Relaxed crystal structures

Sr2SF2 (P-3m1), relaxed in PBE0:
{"group": "P-3m1", "cell": {"a": 4.166, "c": 6.893}, "sites": [["Sr", "2d", "1/3", "2/3", 0.2566], ["S", "1a", 0, 0, 0], ["F", "2d", "1/3", "2/3", 0.619]]}

SrClF3 (P-6m2), relaxed in PBE0:
{"group": "P-6m2", "cell": {"a": 4.1, "c": 6.628}, "sites": [["Sr", "1c", "1/3", "2/3", 0], ["F", "1e", "2/3", "1/3", 0], ["Cl", "1b", 0, 0, 0.5], ["F", "2g", 0, 0, 0.2202]]}

Sr(N3)F (P-6m2), relaxed in PBE0:
{"group": "P-6m2", "cell": {"a": 4.085, "c": 5.903}, "sites": [["Sr", "1c", "1/3", "2/3", 0], ["F", "1e", "2/3", "1/3", 0], ["N", "1b", 0, 0, 0.5], ["N", "2g", 0, 0, 0.3024]]}

Sr(N3)2 (Fddd), relaxed in PBE0:
{"group": "Fddd", "origin": 1, "cell": {"a": 12.018, "b": 11.576, "c": 6.119}, "sites": [["Sr", "8a", 0, 0, 0], ["N", "16e", 0.3744, 0, 0], ["N", "32h", 0.3753, 0.064, 0.1466]]}

SrCl2F4 (Fddd), relaxed in PBE0:
{"group": "Fddd", "origin": 1, "cell": {"a": 12.119, "b": 11.129, "c": 7.394}, "sites": [["Sr", "8a", 0, 0, 0], ["Cl", "16e", 0.3652, 0, 0], ["F", "32h", 0.3689, 0.0582, 0.2352]]}

SrBrF5 (P21/m), relaxed in PBE0:
{"group": "P2_1/m", "cell": {"a": 8.79, "b": 4.076, "c": 8.37, "beta": 113.74}, "sites": [["Sr", "2e", 0.2054, 0.25, 0.1343], ["Br", "2e", 0.3414, 0.25, 0.6923], ["F", "2e", 0.9429, 0.25, -0.1208], ["F", "2e", 0.3367, 0.25, 0.9154], ["F", "2e", 0.1215, 0.25, 0.6023], ["F", "2e", 0.5978, 0.25, 0.7941], ["F", "2e", 0.3306, 0.25, 0.4631]]}

SrBrF5 (P-1), relaxed in PBE0:
{"group": "P-1", "cell": {"a": 7.641, "b": 4.569, "c": 7.985, "alpha": 93.74, "beta": 106.52, "gamma": 80.24}, "sites": [["Sr", "2i", 0.1665, 0.2247, 0.1686], ["Br", "2i", 0.3115, 0.3641, 0.7156], ["F", "2i", 0.9241, 0.2552, 0.8923], ["F", "2i", 0.3432, 0.3014, 0.954], ["F", "2i", 0.1166, 0.6797, 0.7155], ["F", "2i", 0.5093, 0.0516, 0.7161], ["F", "2i", 0.2795, 0.4247, 0.4755]]}

SrIF5 (Cm), relaxed in PBE0:
{"group": "Cm", "cell": {"a": 11.242, "b": 6.71, "c": 4.614, "beta": 141.69}, "sites": [["Sr", "2a", 0.458, 0, 0.526], ["I", "2a", -0.0186, 0, 0.0027], ["F", "2a", 0.7994, 0, -0.0086], ["F", "4b", 0.9352, 0.3003, 0.0099], ["F", "4b", 0.139, 0.1844, -0.0039]]}

Sr2Br3F13 (P-1), relaxed in PBE0:
{"group": "P-1", "cell": {"a": 6.431, "b": 6.171, "c": 10.234, "alpha": 107.55, "beta": 108.28, "gamma": 84.57}, "sites": [["Sr", "2i", 0.1242, 0.2756, 0.2116], ["Br", "2i", 0.6842, 0.2023, 0.4105], ["Br", "1e", 0.5, 0.5, 0], ["F", "1a", 0, 0, 0], ["F", "2i", 0.8414, 0.3367, 0.6062], ["F", "2i", 0.5034, 0.08, 0.2208], ["F", "2i", 0.4194, 0.2565, 0.4549], ["F", "2i", 0.943, 0.1411, 0.3508], ["F", "2i", 0.7527, 0.4581, 0.1462], ["F", "2i", 0.3182, 0.493, 0.113]]}

SrClF5 (P-1), relaxed in PBE0:
{"group": "P-1", "cell": {"a": 6.611, "b": 4.495, "c": 8.748, "alpha": 87.15, "beta": 94.37, "gamma": 73.82}, "sites": [["Sr", "2i", 0.2286, 0.1578, 0.096], ["Cl", "2i", 0.3057, 0.5927, 0.6974], ["F", "2i", 0.8754, 0.2947, 0.96], ["F", "2i", 0.4048, 0.1922, 0.8614], ["F", "2i", 0.0346, 0.6265, 0.6969], ["F", "2i", 0.2441, -0.1101, 0.5733], ["F", "2i", 0.4272, 0.4171, 0.3099]]}

SrBrF5 (P-1), relaxed in PBE0:
{"group": "P-1", "cell": {"a": 8.215, "b": 4.569, "c": 7.989, "alpha": 86.06, "beta": 103.17, "gamma": 66.54}, "sites": [["Sr", "2i", 0.1665, 0.1079, 0.1685], ["Br", "2i", 0.3116, 0.8251, 0.716], ["F", "2i", 0.9241, 0.3213, 0.8921], ["F", "2i", 0.3432, -0.145, 0.9543], ["F", "2i", 0.1169, 0.7046, 0.7162], ["F", "2i", 0.2794, -0.203, 0.4761], ["F", "2i", 0.4904, 0.0605, 0.2833]]}

SrBrF3 (P-6m2), relaxed in PBE0:
{"group": "P-6m2", "cell": {"a": 4.104, "c": 6.886}, "sites": [["Sr", "1c", "1/3", "2/3", 0], ["F", "1e", "2/3", "1/3", 0], ["Br", "1b", 0, 0, 0.5], ["F", "2g", 0, 0, 0.2139]]}

Sr2Br3F13 (P-1), relaxed in PBE0:
{"group": "P-1", "cell": {"a": 9.865, "b": 10.697, "c": 9.779, "alpha": 110.56, "beta": 74.03, "gamma": 132.43}, "sites": [["Sr", "2i", 0.8428, 0.0581, 0.0341], ["Sr", "2i", 0.3179, 0.2268, 0.695], ["Br", "2i", 0.1599, 0.3104, 0.4013], ["Br", "2i", 0.2975, 0.5714, 0.0496], ["Br", "2i", 0.487, 0.8809, 0.7374], ["F", "2i", 0.0987, 0.0927, 0.8878], ["F", "2i", 0.3603, 0.5453, 0.3906], ["F", "2i", 0.9617, 0.0789, 0.4137], ["F", "2i", 1.2522, 0.3433, 0.5685], ["F", "2i", 0.0668, 0.275, 0.235], ["F", "2i", 0.5472, 0.7894, 0.1301], ["F", "2i", 0.0694, 0.3761, 0.9856], ["F", "2i", 0.1902, 0.6369, 0.2008], ["F", "2i", 0.4002, 0.4877, 0.878], ["F", "2i", 0.6678, -0.0987, 0.8132], ["F", "2i", 0.3138, 0.8668, 0.6803], ["F", "2i", 0.3459, 0.8487, 0.9182], ["F", "2i", 0.6102, 0.9072, 0.5517]]}

Sr2Br3F13 (P-1), relaxed in PBE0:
{"group": "P-1", "cell": {"a": 9.157, "b": 9.943, "c": 8.644, "alpha": 103.38, "beta": 107.82, "gamma": 95.87}, "sites": [["Sr", "2i", 0.0601, 0.1296, 0.2263], ["Sr", "2i", 0.7248, 0.209, 0.8051], ["Br", "2i", 0.4778, 0.224, 0.3304], ["Br", "2i", 0.0556, 0.5395, 0.8085], ["Br", "2i", 0.6915, 0.8626, 0.282], ["F", "2i", 0.941, 0.1049, 0.926], ["F", "2i", 0.5873, 0.3749, 0.3181], ["F", "2i", 0.3266, 0.0494, 0.3289], ["F", "2i", 0.6559, 0.1952, 0.4966], ["F", "2i", 0.2992, 0.2512, 0.1731], ["F", "2i", 0.1671, 0.727, 0.8584], ["F", "2i", 0.9465, 0.3557, 0.7648], ["F", "2i", 0.2191, 0.5308, 1.0021], ["F", "2i", 0.9077, 0.5884, 0.6364], ["F", "2i", 0.8224, 0.0031, 0.2427], ["F", "2i", 0.5505, 0.7273, 0.3101], ["F", "2i", 0.8595, 0.8309, 0.4556], ["F", "2i", 0.5119, 0.8861, 0.1185]]}
